Relaxed surfaces of BiSb3Se6 (P21/m)

Miller indices refer to the conventional cell with roughly a = 11.8 Å, b = 4.0 Å, c = 11.5 Å, beta = 90.3°. A slab's termination, or an adsorbate's site, needn't be the most stable one. Unless it was free, the lattice is the bulk crystal's, which may come from another functional.

A (20-1) slab (4 Bi, 12 Sb and 24 Se atoms), relaxed in r2SCAN+rVV10:
40
Lattice="4.0254 0 0 0 26.1376 0 0 0 24.8249" pbc="T T F"
Se 1.006 16.086 7.536
Sb 3.019 3.568 8.045
Se 1.006 5.298 8.143
Se 1.006 0.977 8.295
Sb 3.019 24.912 8.354
Se 3.019 11.78 8.531
Se 1.006 22.967 8.487
Se 1.006 8.633 9.054
Sb 1.006 18.03 9.129
Bi 3.019 14.606 9.287
Bi 1.006 11.131 10.366
Se 3.019 3.246 10.632
Sb 3.019 7.52 10.565
Se 3.019 17.218 10.731
Se 3.019 20.81 10.745
Sb 1.006 1.27 10.872
Se 3.019 25.188 10.911
Sb 1.006 22.53 11.115
Se 1.006 14.108 11.187
Se 3.019 9.537 12.21
Se 1.006 6.31 12.615
Se 3.019 1.738 13.638
Sb 3.019 19.454 13.71
Se 1.006 16.796 13.914
Sb 3.019 14.577 13.953
Se 1.006 21.175 14.08
Se 1.006 24.767 14.094
Se 1.006 12.6 14.193
Sb 1.006 8.326 14.26
Bi 3.019 4.716 14.459
Bi 1.006 1.241 15.538
Sb 3.019 23.954 15.696
Se 3.019 7.214 15.771
Se 1.006 4.067 16.294
Se 3.019 19.017 16.338
Se 3.019 14.87 16.53
Sb 1.006 17.073 16.471
Se 3.019 10.548 16.682
Sb 1.006 12.278 16.78
Se 3.019 25.898 17.288

A (20-1) slab with CO added as an adsorbate (8 Bi, 1 C, 1 O, 24 Sb and 48 Se atoms), relaxed in r2SCAN+rVV10 with the first 40 atoms held:
82
Lattice="8.0508 0 0 0 26.1376 0 0 0 24.8249" pbc="T T F"
Se 1.006 16.086 6.286
Se 5.032 16.086 6.286
Sb 3.019 3.568 6.795
Sb 7.044 3.568 6.795
Se 1.006 5.298 6.893
Se 5.032 5.298 6.893
Se 1.006 0.977 7.045
Se 5.032 0.977 7.045
Sb 3.019 24.912 7.104
Sb 7.044 24.912 7.104
Se 1.006 22.967 7.237
Se 5.032 22.967 7.237
Se 3.019 11.78 7.281
Se 7.044 11.78 7.281
Se 1.006 8.633 7.804
Se 5.032 8.633 7.804
Sb 1.006 18.03 7.879
Sb 5.032 18.03 7.879
Bi 3.019 14.606 8.037
Bi 7.044 14.606 8.037
Bi 1.006 11.131 9.116
Bi 5.032 11.131 9.116
Sb 3.019 7.52 9.315
Sb 7.044 7.52 9.315
Se 3.019 3.246 9.382
Se 7.044 3.246 9.382
Se 3.019 17.218 9.481
Se 7.044 17.218 9.481
Se 3.019 20.81 9.495
Se 7.044 20.81 9.495
Sb 1.006 1.27 9.622
Sb 5.032 1.27 9.622
Se 3.019 25.188 9.661
Se 7.044 25.188 9.661
Se 1.006 14.108 9.937
Se 5.032 14.108 9.937
Sb 1.006 22.53 9.865
Sb 5.032 22.53 9.865
Se 3.019 9.537 10.96
Se 7.044 9.537 10.96
Se 1.007 6.309 11.36
Se 5.031 6.311 11.361
Se 3.02 1.727 12.388
Se 7.045 1.726 12.387
Sb 3.018 19.447 12.465
Sb 7.045 19.447 12.462
Sb 3.016 14.57 12.704
Sb 7.042 14.563 12.705
Se 1.004 16.786 12.665
Se 5.028 16.784 12.665
Se 1.005 21.168 12.834
Se 5.031 21.168 12.831
Se 1.008 24.757 12.849
Se 1.004 12.59 12.944
Se 5.028 12.59 12.944
Se 5.031 24.756 12.85
Sb 1.006 8.322 13.011
Sb 5.032 8.324 13.012
Bi 3.019 4.71 13.199
Bi 7.043 4.708 13.194
Bi 1.007 1.233 14.287
Bi 5.033 1.232 14.287
Se 3.019 7.204 14.518
Se 7.044 7.201 14.515
Sb 3.019 23.947 14.455
Sb 7.046 23.945 14.451
Se 1.004 4.062 15.033
Se 5.032 4.062 15.032
Se 3.018 19.007 15.09
Se 7.041 19.007 15.088
Sb 1.005 17.063 15.222
Sb 5.031 17.06 15.222
Se 3.016 14.861 15.281
Se 7.043 14.859 15.281
Se 3.015 10.538 15.436
Se 7.041 10.537 15.443
Sb 1.003 12.267 15.531
Sb 5.028 12.266 15.531
Se 3.019 25.894 16.043
Se 7.046 25.891 16.041
O 0.805 7.144 20.317
C 1.139 6.273 20.948

A (20-1) slab (8 Bi, 24 Sb and 48 Se atoms), relaxed in HSE06+D4 with the first 40 atoms held:
80
Lattice="8.0508 0 0 0 26.1376 0 0 0 24.8249" pbc="T T F"
Se 1.006 16.086 6.286
Se 5.032 16.086 6.286
Sb 3.019 3.568 6.795
Sb 7.044 3.568 6.795
Se 1.006 5.298 6.893
Se 5.032 5.298 6.893
Se 1.006 0.977 7.045
Se 5.032 0.977 7.045
Sb 3.019 24.912 7.104
Sb 7.044 24.912 7.104
Se 1.006 22.967 7.237
Se 5.032 22.967 7.237
Se 3.019 11.78 7.281
Se 7.044 11.78 7.281
Se 1.006 8.633 7.804
Se 5.032 8.633 7.804
Sb 1.006 18.03 7.879
Sb 5.032 18.03 7.879
Bi 3.019 14.606 8.037
Bi 7.044 14.606 8.037
Bi 1.006 11.131 9.116
Bi 5.032 11.131 9.116
Sb 3.019 7.52 9.315
Sb 7.044 7.52 9.315
Se 3.019 3.246 9.382
Se 7.044 3.246 9.382
Se 3.019 17.218 9.481
Se 7.044 17.218 9.481
Se 3.019 20.81 9.495
Se 7.044 20.81 9.495
Sb 1.006 1.27 9.622
Sb 5.032 1.27 9.622
Se 3.019 25.188 9.661
Se 7.044 25.188 9.661
Se 1.006 14.108 9.937
Se 5.032 14.108 9.937
Sb 1.006 22.53 9.865
Sb 5.032 22.53 9.865
Se 3.019 9.537 10.96
Se 7.044 9.537 10.96
Se 1.006 6.323 11.277
Se 5.032 6.323 11.277
Se 3.019 1.688 12.289
Se 7.044 1.688 12.289
Sb 3.019 19.395 12.377
Sb 7.044 19.395 12.377
Se 1.006 16.752 12.542
Se 5.032 16.752 12.542
Sb 3.019 14.554 12.572
Sb 7.044 14.554 12.572
Se 1.006 24.771 12.641
Se 5.032 24.771 12.641
Se 1.006 12.603 12.786
Se 5.032 12.603 12.786
Se 1.006 21.097 12.771
Se 5.032 21.097 12.771
Sb 1.006 8.303 12.942
Sb 5.032 8.303 12.942
Bi 3.019 4.695 13.049
Bi 7.044 4.695 13.049
Bi 1.006 1.187 14.155
Bi 5.032 1.187 14.155
Sb 3.019 23.908 14.185
Sb 7.044 23.908 14.185
Se 3.019 7.147 14.396
Se 7.044 7.147 14.396
Se 1.006 4.032 14.851
Se 5.032 4.032 14.851
Se 3.019 18.914 14.981
Se 7.044 18.914 14.981
Se 3.019 14.799 15.137
Se 7.044 14.799 15.137
Sb 1.006 16.993 15.084
Sb 5.032 16.993 15.084
Se 3.019 10.506 15.171
Se 7.044 10.506 15.171
Sb 1.006 12.221 15.339
Sb 5.032 12.221 15.339
Se 3.019 25.78 15.843
Se 7.044 25.78 15.843
